Relaxed structures: R-3m YOF(01-12) on Fd-3m Si(111)

1 cell of YOF(01-12) on 2 of Si(111), with [2-1-10] along [10-1]; the film is strained by +1.4% and +0.1% in the plane and −0.6% along its normal. The learned potential PET-MAD placed the film on the substrate, for up to three pairs of terminations. DFT then relaxed up to 6 Å on each side of the interface, with the rest of the substrate held and the rest of the film rigid, and the same atoms of each slab alone.

The interface (12 F, 2 H, 12 O, 32 Si and 12 Y atoms), relaxed in r2SCAN+rVV10:
70
Lattice="3.8403 0 0 0 6.6516 0 0 0 57.6" pbc="T T F"
H 0.012 0.006 7.16
H 1.932 3.332 7.16
Si 0.009 0.004 8.654
Si 1.929 3.33 8.654
Si 1.928 1.111 9.41
Si 0.008 4.437 9.41
Si 1.929 1.112 11.759
Si 0.009 4.438 11.759
Si 0.01 2.22 12.539
Si 1.93 5.546 12.539
Si 0 2.217 14.885
Si 1.92 5.543 14.885
Si 0 0 15.669
Si 1.92 3.326 15.669
Si 0 0 18.021
Si 1.92 3.326 18.021
Si 1.92 1.109 18.805
Si 0 4.434 18.805
Si 1.92 1.109 21.157
Si 0 4.434 21.157
Si 0 2.217 21.94
Si 1.92 5.543 21.94
Si 0 2.217 24.292
Si 1.92 5.543 24.292
Si 0 0 25.076
Si 1.92 3.326 25.076
Si 0.007 0.003 27.43
Si 1.923 3.33 27.431
Si 1.927 1.114 28.221
Si 0.002 4.438 28.211
Si 1.923 1.049 30.584
Si 3.837 4.48 30.555
Si 0.006 2.238 31.311
Si 1.916 5.506 31.521
O 0.015 2.28 33.002
Y 1.944 1.205 34.093
Y 0.038 4.383 34.084
F 0.026 0.274 34.675
F 1.946 5.605 34.699
O 1.93 3.232 34.782
F 0.022 4.573 36.33
O 1.945 1.082 36.385
Y 1.941 3.205 37.065
Y 0.024 0.206 37.153
F 1.942 5.474 37.847
O 0.023 2.36 37.895
F 1.943 3.465 39.45
O 0.023 6.648 39.389
Y 0.022 2.128 40.138
Y 1.944 5.775 40.222
F 0.023 4.438 40.906
O 1.942 1.256 40.97
F 0.023 2.385 42.528
O 1.943 5.569 42.467
Y 1.942 1.049 43.216
Y 0.023 4.696 43.299
O 0.022 0.176 44.047
F 1.943 3.359 43.984
O 0.023 4.489 45.543
F 1.944 1.306 45.611
Y 0.022 6.614 46.313
Y 1.944 3.607 46.368
F 0.026 2.27 47.065
O 1.943 5.734 47.154
O 1.946 3.351 48.58
F 0.023 0.256 48.686
Y 0.029 2.533 49.402
Y 1.943 5.498 49.399
O 0.026 4.593 50.137
F 1.941 1.222 50.284

The strained slab of R-3m YOF(01-12) alone (12 F, 12 O and 12 Y atoms), relaxed in r2SCAN+rVV10:
36
Lattice="3.8403 0 0 0 6.6516 0 0 0 30.24" pbc="T T F"
F 2.41 6.02 6.579
O 0.489 2.639 6.728
Y 2.409 1.734 7.453
Y 0.489 4.704 7.453
F 0.49 0.322 8.155
O 2.41 3.885 8.269
O 2.409 1.496 9.693
F 0.489 4.973 9.783
Y 0.489 0.616 10.531
Y 2.409 3.627 10.48
F 2.409 5.917 11.232
O 0.489 2.744 11.296
O 0.489 0.404 12.791
F 2.409 3.873 12.852
Y 0.488 2.536 13.54
Y 2.41 6.183 13.624
F 0.489 4.846 14.309
O 2.408 1.664 14.372
F 0.489 2.793 15.93
O 2.409 5.977 15.869
Y 2.408 1.457 16.618
Y 0.489 5.104 16.702
O 0.488 0.585 17.45
F 2.409 3.767 17.386
O 0.489 4.897 18.946
F 2.41 1.714 19.014
Y 0.488 0.371 19.715
Y 2.41 4.015 19.77
F 0.492 2.678 20.467
O 2.409 6.141 20.556
O 2.412 3.759 21.982
F 0.489 0.664 22.089
Y 0.495 2.941 22.804
Y 2.409 5.906 22.802
O 0.492 5.001 23.539
F 2.407 1.63 23.686
